Relaxed structures from a DFT study of these cases:
- a single Mo adatom on bare CoSi2(111), ending in a Si-Co-Si trilayer
- a 2-atom Mo cluster on bare CoSi2(111), ending in a Si-Co-Si trilayer
- a 3-atom Mo cluster on bare CoSi2(111), ending in a Si-Co-Si trilayer
- a 4-atom Mo cluster on bare CoSi2(111), ending in a Si-Co-Si trilayer
- a 5-atom Mo cluster on bare CoSi2(111), ending in a Si-Co-Si trilayer
- a 6-atom Mo cluster on bare CoSi2(111), ending in a Si-Co-Si trilayer

They can include metastable forms and reference structures, such as a clean host or a free molecule. Learned potentials proposed many of the starting structures, and made any amorphous part.

A slab (Co27Mo5Si54, net moment 0.2 μB), relaxed in RPBE with the first 27 atoms held:
86
Lattice="11.2586 0 0 -5.6293 9.7502 0 0 0 26.1" pbc="T T F"
Si 0 0 2
Si 3.753 0 2
Si 7.506 0 2
Si -1.876 3.25 2
Si 1.876 3.25 2
Si 5.629 3.25 2
Si -3.753 6.5 2
Si 0 6.5 2
Si 3.753 6.5 2
Co 0 2.167 2.766
Co 3.753 2.167 2.766
Co 7.506 2.167 2.766
Co -1.876 5.417 2.766
Co 1.876 5.417 2.766
Co 5.629 5.417 2.766
Co -3.753 8.667 2.766
Co 0 8.667 2.766
Co 3.753 8.667 2.766
Si 1.876 1.083 3.532
Si 5.629 1.083 3.532
Si 9.382 1.083 3.532
Si 0 4.333 3.532
Si 3.753 4.333 3.532
Si 7.506 4.333 3.532
Si -1.876 7.584 3.532
Si 1.876 7.584 3.532
Si 5.629 7.584 3.532
Si 3.753 2.175 5.039
Si 0.012 2.186 5.057
Si 7.493 2.186 5.057
Si -1.876 5.414 5.063
Si 1.871 5.399 5.058
Si 5.635 5.399 5.058
Si -3.731 8.68 5.063
Si -0.022 8.68 5.063
Si 3.753 8.673 5.07
Co 1.896 1.107 5.911
Co 5.61 1.107 5.911
Co 9.382 1.111 5.913
Co 3.753 4.315 5.917
Co 1.856 7.572 5.897
Co 5.649 7.572 5.897
Co 0.01 4.331 5.975
Co 7.496 4.331 5.975
Co -1.876 7.58 5.957
Si 0.03 0.01 6.698
Si 7.476 0.01 6.698
Si 3.753 6.474 6.698
Si 3.753 0 6.78
Si -1.876 3.298 6.788
Si 1.883 3.256 6.803
Si 5.623 3.256 6.803
Si -3.724 6.479 6.79
Si -0.029 6.479 6.79
Si 1.887 1.089 8.243
Si 5.619 1.089 8.243
Si 9.382 1.222 8.166
Si 3.753 4.328 8.245
Si 1.781 7.547 8.152
Si 5.725 7.547 8.152
Si -0.022 4.335 8.324
Si 7.527 4.335 8.324
Si -1.876 7.562 8.311
Co 0.036 0.026 9.042
Co 7.47 0.026 9.042
Co 3.753 6.507 9.07
Si 3.753 8.702 9.117
Co -1.876 9.747 9.125
Co 1.874 3.248 9.172
Co 5.632 3.247 9.172
Co 9.382 3.239 9.233
Co 0.039 6.514 9.222
Co 7.466 6.514 9.222
Si 3.753 2.143 9.754
Si -1.877 5.439 9.796
Si -3.685 8.718 9.922
Si -0.067 8.719 9.922
Si 0.056 2.177 10.001
Si 7.45 2.177 10.001
Si 1.837 5.334 9.995
Si 5.669 5.334 9.995
Mo 9.382 0.705 10.803
Mo 2.219 7.778 10.856
Mo 5.287 7.777 10.856
Mo 3.753 5.873 11.575
Mo 3.753 8.521 12.619

A slab (Co27Mo6Si54, net moment 4.4 μB), relaxed in r2SCAN+rVV10 with the first 27 atoms held:
87
Lattice="11.2586 0 0 -5.6293 9.7502 0 0 0 26.1" pbc="T T F"
Si 0 0 2
Si 3.753 0 2
Si 7.506 0 2
Si -1.876 3.25 2
Si 1.876 3.25 2
Si 5.629 3.25 2
Si -3.753 6.5 2
Si 0 6.5 2
Si 3.753 6.5 2
Co 0 2.167 2.766
Co 3.753 2.167 2.766
Co 7.506 2.167 2.766
Co -1.876 5.417 2.766
Co 1.876 5.417 2.766
Co 5.629 5.417 2.766
Co -3.753 8.667 2.766
Co 0 8.667 2.766
Co 3.753 8.667 2.766
Si 1.876 1.083 3.532
Si 5.629 1.083 3.532
Si 9.382 1.083 3.532
Si 0 4.333 3.532
Si 3.753 4.333 3.532
Si 7.506 4.333 3.532
Si -1.876 7.584 3.532
Si 1.876 7.584 3.532
Si 5.629 7.584 3.532
Si -0.009 2.17 5.035
Si 3.754 2.166 5.032
Si 7.504 2.163 5.034
Si -1.869 5.425 5.036
Si 1.87 5.418 5.031
Si 5.627 5.422 5.031
Si -3.753 8.655 5.035
Si -0.016 8.674 5.036
Si 3.755 8.671 5.034
Co 1.874 1.077 5.837
Co 3.749 4.336 5.833
Co 7.51 4.34 5.837
Co 1.864 7.589 5.836
Co 5.62 1.085 5.866
Co 9.378 1.085 5.869
Co 0 4.34 5.866
Co -1.88 7.585 5.878
Co 5.631 7.58 5.865
Si -1.864 3.24 6.649
Si 1.871 3.25 6.62
Si 5.626 3.255 6.619
Si 3.744 6.505 6.618
Si 5.601 9.743 6.65
Si 3.755 0 6.651
Si 7.501 0.028 6.651
Si -3.761 6.512 6.655
Si -0.014 6.496 6.653
Si 1.822 1.049 8.028
Si 7.552 4.308 8.03
Si 1.869 7.647 8.028
Si 5.645 1.1 8.138
Si 0.001 4.312 8.137
Si 3.749 4.335 8.08
Si 5.603 7.592 8.136
Si 9.377 1.084 8.163
Si -1.878 7.585 8.16
Co 3.721 0.03 9.006
Co 7.49 0.016 9.014
Co 1.898 3.189 8.961
Co -1.863 3.256 9.011
Co 5.663 3.307 8.958
Co 0.034 6.512 9.006
Co 3.684 6.511 8.957
Co 7.492 6.466 9.009
Co 5.617 9.735 9.012
Si 3.935 2.23 9.732
Si 1.831 5.229 9.722
Si -1.75 5.472 9.705
Si 5.482 5.545 9.718
Si -3.783 8.533 9.704
Si -0.117 8.76 9.708
Si 7.522 2.058 9.771
Si -0.123 2.201 9.777
Si 3.835 8.752 9.779
Mo 1.921 1.101 10.487
Mo 7.473 4.373 10.498
Mo 1.855 7.539 10.486
Mo 5.01 3.704 11.449
Mo 3.671 5.75 11.444
Mo 2.572 3.577 11.452

A slab (Co27Mo6Si54, net moment 1.1 μB), relaxed in r2SCAN+rVV10 with the first 27 atoms held:
87
Lattice="11.2586 0 0 -5.6293 9.7502 0 0 0 26.1" pbc="T T F"
Si 0 0 2
Si 3.753 0 2
Si 7.506 0 2
Si -1.876 3.25 2
Si 1.876 3.25 2
Si 5.629 3.25 2
Si -3.753 6.5 2
Si 0 6.5 2
Si 3.753 6.5 2
Co 0 2.167 2.766
Co 3.753 2.167 2.766
Co 7.506 2.167 2.766
Co -1.876 5.417 2.766
Co 1.876 5.417 2.766
Co 5.629 5.417 2.766
Co -3.753 8.667 2.766
Co 0 8.667 2.766
Co 3.753 8.667 2.766
Si 1.876 1.083 3.532
Si 5.629 1.083 3.532
Si 9.382 1.083 3.532
Si 0 4.333 3.532
Si 3.753 4.333 3.532
Si 7.506 4.333 3.532
Si -1.876 7.584 3.532
Si 1.876 7.584 3.532
Si 5.629 7.584 3.532
Si 3.739 2.139 5.033
Si -0.007 2.155 5.035
Si 7.496 2.167 5.043
Si -1.887 5.418 5.035
Si 1.88 5.415 5.039
Si 5.657 5.416 5.03
Si -3.744 8.687 5.021
Si -0.046 8.684 5.042
Si 3.776 8.698 5.035
Co -0.002 4.332 5.833
Co 3.776 4.316 5.815
Co 1.865 7.625 5.801
Co 5.664 7.598 5.847
Co 1.862 1.071 5.865
Co 5.603 1.075 5.875
Co 9.377 1.091 5.887
Co 7.51 4.341 5.891
Co -1.917 7.588 5.862
Si 3.761 6.517 6.492
Si 1.879 3.233 6.624
Si -0.031 6.524 6.58
Si -0.012 0.019 6.694
Si 7.485 0.044 6.654
Si 5.656 3.229 6.656
Si 9.367 3.254 6.658
Si 7.502 6.491 6.708
Si -1.906 9.748 6.697
Si 3.829 4.269 8.029
Si 1.838 7.665 8.014
Si -0.059 4.288 8.05
Si 5.682 7.634 8.089
Si 1.846 1.079 8.171
Si 5.577 1.072 8.18
Si 9.378 1.129 8.171
Si 7.536 4.321 8.169
Si -1.913 7.587 8.155
Co 3.761 6.546 8.733
Co -0.007 6.503 8.9
Co 1.887 3.235 8.955
Co 5.61 3.22 9.022
Si 1.918 5.413 9.042
Co -1.942 9.736 9.026
Co 1.803 9.721 9.015
Co 11.239 0.013 9.053
Co -1.84 3.291 9.052
Co 7.493 6.508 9.089
Si 7.516 2.169 9.561
Si 0.004 2.14 9.734
Si 3.729 2.132 9.724
Si -0.099 8.691 9.736
Si -1.96 5.444 9.798
Si -3.816 8.675 9.761
Si 3.682 8.987 9.772
Si 5.942 5.172 9.894
Mo 0.268 4.612 10.639
Mo 3.64 4.729 10.645
Mo 5.169 7.327 10.636
Mo 1.977 7.242 10.66
Mo -0.37 6.798 11.415
Mo 3.546 6.322 12.347

A slab (Co27Mo6Si54), relaxed in r2SCAN+rVV10 with the first 27 atoms held:
87
Lattice="11.2586 0 0 -5.6293 9.7502 0 0 0 26.1" pbc="T T F"
Si 0 0 2
Si 3.753 0 2
Si 7.506 0 2
Si -1.876 3.25 2
Si 1.876 3.25 2
Si 5.629 3.25 2
Si -3.753 6.5 2
Si 0 6.5 2
Si 3.753 6.5 2
Co 0 2.167 2.766
Co 3.753 2.167 2.766
Co 7.506 2.167 2.766
Co -1.876 5.417 2.766
Co 1.876 5.417 2.766
Co 5.629 5.417 2.766
Co -3.753 8.667 2.766
Co 0 8.667 2.766
Co 3.753 8.667 2.766
Si 1.876 1.083 3.532
Si 5.629 1.083 3.532
Si 9.382 1.083 3.532
Si 0 4.333 3.532
Si 3.753 4.333 3.532
Si 7.506 4.333 3.532
Si -1.876 7.584 3.532
Si 1.876 7.584 3.532
Si 5.629 7.584 3.532
Si 3.762 2.149 5.022
Si -0.017 2.158 5.034
Si 7.484 2.183 5.027
Si -1.905 5.427 5.028
Si 1.873 5.416 5.038
Si 5.654 5.415 5.027
Si -3.752 8.66 5.003
Si -0.013 8.689 5.029
Si 3.755 8.681 5.035
Co 1.88 1.051 5.825
Co -0.033 4.331 5.846
Co 3.771 4.319 5.813
Co 1.868 7.604 5.85
Co 5.661 7.586 5.839
Co 5.623 1.087 5.897
Co 9.355 1.102 5.877
Co 7.512 4.338 5.908
Co -1.896 7.599 5.859
Si 11.242 0.003 6.58
Si 1.874 3.215 6.557
Si -0.016 6.51 6.619
Si 3.776 6.508 6.568
Si 3.756 0.018 6.686
Si 7.495 0.035 6.677
Si 5.658 3.237 6.683
Si 9.35 3.236 6.691
Si 7.498 6.49 6.696
Si 3.839 4.296 8.023
Si -1.863 7.575 8.044
Si 1.888 1.056 8.091
Si -0.095 4.311 8.057
Si 5.657 7.571 8.118
Si 1.835 7.691 8.067
Si 5.613 1.088 8.19
Si 9.317 1.115 8.175
Si 7.501 4.347 8.212
Co 11.191 0.03 8.849
Co 1.9 3.209 8.847
Co 3.793 6.505 8.848
Si 1.871 5.417 8.967
Co -0.036 6.537 8.996
Co -1.844 3.275 9.097
Co 5.596 3.274 9.059
Co -3.737 6.513 9.091
Co -1.891 9.734 9.072
Co 1.845 9.742 9.062
Si 7.485 2.183 9.604
Si 0.039 2.052 9.72
Si 3.78 2.102 9.72
Si 5.643 5.46 9.692
Si 3.806 8.697 9.66
Si -4.062 8.822 9.807
Si -1.935 5.303 10.004
Si 0.101 8.809 10.004
Mo -2.067 7.721 10.48
Mo 0.379 4.368 10.633
Mo 3.356 4.449 10.627
Mo 1.986 7.173 10.637
Mo 1.96 2.664 11.388
Mo -0.151 6.771 11.623

A slab (Co27Mo6Si54, net moment 5.4 μB), relaxed in r2SCAN+rVV10 with the first 27 atoms held:
87
Lattice="11.2586 0 0 -5.6293 9.7502 0 0 0 26.1" pbc="T T F"
Si 0 0 2
Si 3.753 0 2
Si 7.506 0 2
Si -1.876 3.25 2
Si 1.876 3.25 2
Si 5.629 3.25 2
Si -3.753 6.5 2
Si 0 6.5 2
Si 3.753 6.5 2
Co 0 2.167 2.766
Co 3.753 2.167 2.766
Co 7.506 2.167 2.766
Co -1.876 5.417 2.766
Co 1.876 5.417 2.766
Co 5.629 5.417 2.766
Co -3.753 8.667 2.766
Co 0 8.667 2.766
Co 3.753 8.667 2.766
Si 1.876 1.083 3.532
Si 5.629 1.083 3.532
Si 9.382 1.083 3.532
Si 0 4.333 3.532
Si 3.753 4.333 3.532
Si 7.506 4.333 3.532
Si -1.876 7.584 3.532
Si 1.876 7.584 3.532
Si 5.629 7.584 3.532
Si -0.012 2.171 5.03
Si 3.76 2.17 5.029
Si 7.508 2.153 5.03
Si -1.873 5.414 5.024
Si 1.877 5.409 5.029
Si 5.624 5.421 5.028
Si -3.755 8.665 5.024
Si 0.002 8.669 5.024
Si 3.764 8.676 5.03
Co 1.87 1.085 5.834
Co 7.508 4.325 5.834
Co -1.875 7.583 5.833
Co 1.884 7.588 5.834
Co 5.635 1.075 5.866
Co 9.383 1.084 5.879
Co -0.008 4.333 5.867
Co 3.753 4.333 5.867
Co 5.634 7.591 5.866
Si 3.752 -0.001 6.624
Si -3.751 6.497 6.623
Si 0.003 6.502 6.624
Si 7.506 0.008 6.66
Si -1.868 3.246 6.66
Si 5.609 3.238 6.653
Si 1.878 3.274 6.654
Si 3.774 6.487 6.654
Si 5.623 9.745 6.66
Si 1.881 1.143 8.026
Si 7.452 4.304 8.027
Si 1.927 7.552 8.026
Si 5.609 1.088 8.134
Si 0.016 4.348 8.134
Si -1.875 7.582 8.076
Si 5.636 7.563 8.134
Si 9.383 1.083 8.158
Si 3.753 4.333 8.156
Co 0.044 0.015 9.01
Co 3.688 0.009 8.96
Co 5.621 3.232 9.011
Co 1.866 3.264 9.013
Co 9.348 3.279 9.009
Co 7.531 6.438 8.957
Co 3.772 6.503 9.012
Co 0.043 6.552 8.96
Co 1.87 9.706 9.01
Si 7.478 2.022 9.707
Si -0.113 2.264 9.711
Si -1.701 5.482 9.716
Si -3.783 8.482 9.714
Si 3.893 8.717 9.707
Si -0.141 8.784 9.715
Si 3.837 2.24 9.768
Si 1.898 5.307 9.763
Si 5.523 5.451 9.765
Mo 1.854 1.042 10.5
Mo 7.552 4.337 10.503
Mo 1.855 7.62 10.504
Mo -3.059 6.821 11.446
Mo -0.631 6.945 11.448
Mo -1.946 8.989 11.446

A slab (Co27Mo6Si54, net moment 1.2 μB), relaxed in r2SCAN+rVV10 with the first 27 atoms held:
87
Lattice="11.2586 0 0 -5.6293 9.7502 0 0 0 26.1" pbc="T T F"
Si 0 0 2
Si 3.753 0 2
Si 7.506 0 2
Si -1.876 3.25 2
Si 1.876 3.25 2
Si 5.629 3.25 2
Si -3.753 6.5 2
Si 0 6.5 2
Si 3.753 6.5 2
Co 0 2.167 2.766
Co 3.753 2.167 2.766
Co 7.506 2.167 2.766
Co -1.876 5.417 2.766
Co 1.876 5.417 2.766
Co 5.629 5.417 2.766
Co -3.753 8.667 2.766
Co 0 8.667 2.766
Co 3.753 8.667 2.766
Si 1.876 1.083 3.532
Si 5.629 1.083 3.532
Si 9.382 1.083 3.532
Si 0 4.333 3.532
Si 3.753 4.333 3.532
Si 7.506 4.333 3.532
Si -1.876 7.584 3.532
Si 1.876 7.584 3.532
Si 5.629 7.584 3.532
Si 3.744 2.147 5.011
Si 0.01 2.176 5.029
Si 7.499 2.175 5.026
Si -1.881 5.424 5.036
Si 1.861 5.382 5.034
Si 5.646 5.395 5.026
Si -3.732 8.691 5.024
Si -0.034 8.697 5.032
Si 3.755 8.668 5.034
Co 9.383 1.091 5.837
Co 3.762 4.293 5.842
Co 1.84 7.574 5.804
Co 5.659 7.576 5.814
Co 1.886 1.097 5.864
Co 5.608 1.111 5.863
Co -0.011 4.332 5.894
Co 7.502 4.321 5.893
Co -1.877 7.61 5.871
Si 3.749 6.476 6.511
Si 0.021 0.007 6.63
Si 7.476 0.013 6.592
Si 3.749 0.02 6.708
Si 1.863 3.249 6.696
Si -1.883 3.26 6.673
Si 5.638 3.252 6.714
Si -3.712 6.483 6.655
Si -0.041 6.495 6.661
Si 1.8 7.574 8.017
Si 5.73 7.559 8.024
Si 9.4 1.157 8.054
Si 3.728 4.277 8.099
Si 1.872 1.103 8.165
Si 5.608 1.102 8.153
Si -0.043 4.309 8.182
Si 7.539 4.31 8.173
Si -1.886 7.627 8.173
Co 3.737 6.469 8.751
Co 7.506 0.005 8.903
Co 0.026 0.004 8.956
Co 3.735 0.052 9.036
Co 1.861 3.247 9.035
Co -3.728 6.529 9.001
Co -0.001 6.57 9.007
Co 5.611 3.248 9.071
Co 9.365 3.192 9.076
Si 3.786 8.636 9.053
Si -1.867 5.41 9.571
Si 5.887 5.324 9.743
Si 1.669 5.353 9.659
Si -3.729 8.689 9.743
Si -0.057 8.728 9.74
Si 0.036 2.176 9.751
Si 3.723 2.214 9.759
Si 7.428 2.227 9.819
Mo 9.269 0.718 10.644
Mo 5.248 7.514 10.658
Mo 2.244 7.677 10.68
Mo 3.744 4.929 10.755
Mo 7.06 0.172 11.426
Mo 3.825 6.814 12.39

A slab (Co27Mo6Si54, net moment 1.2 μB), relaxed in r2SCAN+rVV10 with the first 27 atoms held:
87
Lattice="11.2586 0 0 -5.6293 9.7502 0 0 0 26.1" pbc="T T F"
Si 0 0 2
Si 3.753 0 2
Si 7.506 0 2
Si -1.876 3.25 2
Si 1.876 3.25 2
Si 5.629 3.25 2
Si -3.753 6.5 2
Si 0 6.5 2
Si 3.753 6.5 2
Co 0 2.167 2.766
Co 3.753 2.167 2.766
Co 7.506 2.167 2.766
Co -1.876 5.417 2.766
Co 1.876 5.417 2.766
Co 5.629 5.417 2.766
Co -3.753 8.667 2.766
Co 0 8.667 2.766
Co 3.753 8.667 2.766
Si 1.876 1.083 3.532
Si 5.629 1.083 3.532
Si 9.382 1.083 3.532
Si 0 4.333 3.532
Si 3.753 4.333 3.532
Si 7.506 4.333 3.532
Si -1.876 7.584 3.532
Si 1.876 7.584 3.532
Si 5.629 7.584 3.532
Si 3.741 2.137 5.024
Si -0.005 2.155 5.029
Si 7.496 2.168 5.036
Si -1.888 5.417 5.027
Si 1.877 5.415 5.035
Si 5.656 5.412 5.023
Si -3.741 8.686 5.011
Si -0.048 8.682 5.034
Si 3.775 8.697 5.033
Co -0.004 4.33 5.837
Co 3.775 4.312 5.816
Co 1.865 7.622 5.805
Co 5.671 7.592 5.843
Co 1.867 1.07 5.864
Co 5.605 1.073 5.875
Co 9.376 1.091 5.891
Co 7.512 4.342 5.895
Co -1.915 7.585 5.867
Si 3.771 6.514 6.505
Si 1.882 3.23 6.635
Si -0.028 6.521 6.595
Si -0.007 0.011 6.694
Si 7.488 0.039 6.664
Si 5.663 3.225 6.663
Si 9.37 3.25 6.67
Si 7.507 6.488 6.723
Si -1.898 9.744 6.708
Si 3.827 4.267 8.028
Si 1.837 7.658 8.019
Si -0.058 4.286 8.052
Si 5.67 7.63 8.093
Si 1.851 1.079 8.164
Si 5.579 1.074 8.179
Si 9.38 1.13 8.176
Si 7.536 4.317 8.171
Si -1.912 7.589 8.159
Co 3.755 6.545 8.739
Co -0.006 6.502 8.909
Co 11.248 0.011 9.035
Co 1.885 3.227 8.96
Co 5.615 3.22 9.021
Co -1.935 9.737 9.034
Co 1.806 9.718 9.013
Co -1.837 3.288 9.066
Si 1.918 5.404 9.057
Co 7.493 6.506 9.094
Si 7.519 2.162 9.57
Si 0.007 2.129 9.745
Si 3.736 2.128 9.736
Si -0.089 8.686 9.744
Si 3.693 8.901 9.673
Si -1.962 5.448 9.809
Si -3.811 8.672 9.761
Si 5.941 5.176 9.892
Mo 0.253 4.612 10.642
Mo 3.653 4.706 10.639
Mo 1.981 7.215 10.687
Mo 5.15 7.307 10.684
Mo -0.36 6.798 11.434
Mo 3.577 6.28 12.367

A slab (Co27Mo6Si54), relaxed in RPBE with the first 27 atoms held:
87
Lattice="11.2586 0 0 -5.6293 9.7502 0 0 0 26.1" pbc="T T F"
Si 0 0 2
Si 3.753 0 2
Si 7.506 0 2
Si -1.876 3.25 2
Si 1.876 3.25 2
Si 5.629 3.25 2
Si -3.753 6.5 2
Si 0 6.5 2
Si 3.753 6.5 2
Co 0 2.167 2.766
Co 3.753 2.167 2.766
Co 7.506 2.167 2.766
Co -1.876 5.417 2.766
Co 1.876 5.417 2.766
Co 5.629 5.417 2.766
Co -3.753 8.667 2.766
Co 0 8.667 2.766
Co 3.753 8.667 2.766
Si 1.876 1.083 3.532
Si 5.629 1.083 3.532
Si 9.382 1.083 3.532
Si 0 4.333 3.532
Si 3.753 4.333 3.532
Si 7.506 4.333 3.532
Si -1.876 7.584 3.532
Si 1.876 7.584 3.532
Si 5.629 7.584 3.532
Si 3.763 2.149 5.05
Si -3.744 8.659 5.03
Si -0.012 2.157 5.066
Si 7.482 2.183 5.051
Si -1.897 5.422 5.061
Si 1.874 5.416 5.076
Si 5.655 5.411 5.058
Si -0.012 8.686 5.062
Si 3.759 8.678 5.069
Co 1.886 1.05 5.889
Co 9.347 1.106 5.943
Co -0.026 4.33 5.932
Co 3.771 4.316 5.885
Co -1.892 7.593 5.937
Co 1.867 7.604 5.928
Co 5.67 7.583 5.902
Co 5.626 1.089 5.966
Co 7.516 4.334 5.986
Si 11.238 0.008 6.68
Si 1.877 3.21 6.683
Si -0.015 6.509 6.745
Si 3.779 6.509 6.671
Si 3.761 0.013 6.792
Si 7.492 0.034 6.788
Si 5.662 3.237 6.795
Si 9.355 3.237 6.806
Si 7.506 6.487 6.808
Si 3.836 4.29 8.14
Si 1.899 1.045 8.197
Si -0.085 4.309 8.191
Si -1.869 7.58 8.183
Si 5.676 7.57 8.224
Si 1.836 7.685 8.193
Si 5.618 1.087 8.302
Si 9.311 1.118 8.286
Si 7.512 4.34 8.338
Co 11.188 0.032 8.98
Co 1.91 3.184 9.018
Co 3.805 6.51 8.983
Co 5.595 3.272 9.226
Si 1.874 5.416 9.156
Co -0.052 6.55 9.177
Co -1.87 9.729 9.224
Co 1.838 9.734 9.235
Co -1.826 3.276 9.28
Co -3.724 6.505 9.255
Si 7.492 2.183 9.801
Si 3.819 8.694 9.846
Si 0.059 2.025 9.947
Si 3.784 2.086 9.944
Si 5.649 5.469 9.887
Si -4.069 8.837 10
Si -1.951 5.294 10.268
Si 0.098 8.827 10.27
Mo -2.08 7.73 10.701
Mo 0.388 4.358 10.846
Mo 3.38 4.443 10.825
Mo 1.995 7.185 10.844
Mo 1.973 2.674 11.648
Mo -0.157 6.755 11.866

A slab (Co27Mo6Si54), relaxed in RPBE with the first 27 atoms held:
87
Lattice="11.2586 0 0 -5.6293 9.7502 0 0 0 26.1" pbc="T T F"
Si 0 0 2
Si 3.753 0 2
Si 7.506 0 2
Si -1.876 3.25 2
Si 1.876 3.25 2
Si 5.629 3.25 2
Si -3.753 6.5 2
Si 0 6.5 2
Si 3.753 6.5 2
Co 0 2.167 2.766
Co 3.753 2.167 2.766
Co 7.506 2.167 2.766
Co -1.876 5.417 2.766
Co 1.876 5.417 2.766
Co 5.629 5.417 2.766
Co -3.753 8.667 2.766
Co 0 8.667 2.766
Co 3.753 8.667 2.766
Si 1.876 1.083 3.532
Si 5.629 1.083 3.532
Si 9.382 1.083 3.532
Si 0 4.333 3.532
Si 3.753 4.333 3.532
Si 7.506 4.333 3.532
Si -1.876 7.584 3.532
Si 1.876 7.584 3.532
Si 5.629 7.584 3.532
Si -3.738 8.684 5.034
Si 3.745 2.133 5.051
Si -0.005 2.153 5.062
Si 7.497 2.166 5.068
Si -1.885 5.418 5.056
Si 1.876 5.415 5.071
Si 5.655 5.414 5.059
Si -0.043 8.676 5.056
Si 3.773 8.693 5.07
Co 1.87 1.065 5.928
Co 5.607 1.066 5.946
Co -0.009 4.328 5.919
Co 3.775 4.306 5.885
Co -1.911 7.586 5.933
Co 1.861 7.619 5.879
Co 5.677 7.597 5.91
Co 9.376 1.091 5.98
Co 7.516 4.343 5.969
Si 3.773 6.516 6.627
Si 1.881 3.228 6.738
Si -0.027 6.52 6.718
Si -0.006 0.009 6.806
Si 7.489 0.034 6.786
Si 5.669 3.219 6.766
Si 9.367 3.249 6.791
Si -3.747 6.49 6.83
Si -1.894 9.74 6.823
Si 3.824 4.255 8.142
Si 1.855 7.64 8.136
Si -0.05 4.276 8.181
Si 5.675 7.63 8.22
Si 1.861 1.072 8.262
Si 5.586 1.062 8.294
Si 9.379 1.131 8.318
Si 7.542 4.314 8.296
Si -1.895 7.598 8.265
Co 3.794 6.516 8.906
Co 1.89 3.203 9.108
Co -0.02 6.501 9.08
Co 0.01 0.018 9.192
Co 5.615 3.211 9.16
Si 1.925 5.394 9.239
Co -3.741 6.516 9.228
Co -1.939 9.74 9.208
Co 1.811 9.699 9.182
Co -1.835 3.303 9.265
Si 7.516 2.154 9.769
Si 3.723 8.827 9.814
Si 5.818 5.266 9.905
Si 0.012 2.123 9.97
Si 3.752 2.123 9.971
Si -3.81 8.66 9.985
Si -0.094 8.685 9.974
Si -1.973 5.467 10.089
Mo 0.252 4.607 10.837
Mo 3.63 4.672 10.861
Mo 1.986 7.202 10.907
Mo 5.094 7.276 11.03
Mo -0.34 6.807 11.693
Mo 3.511 6.268 12.649
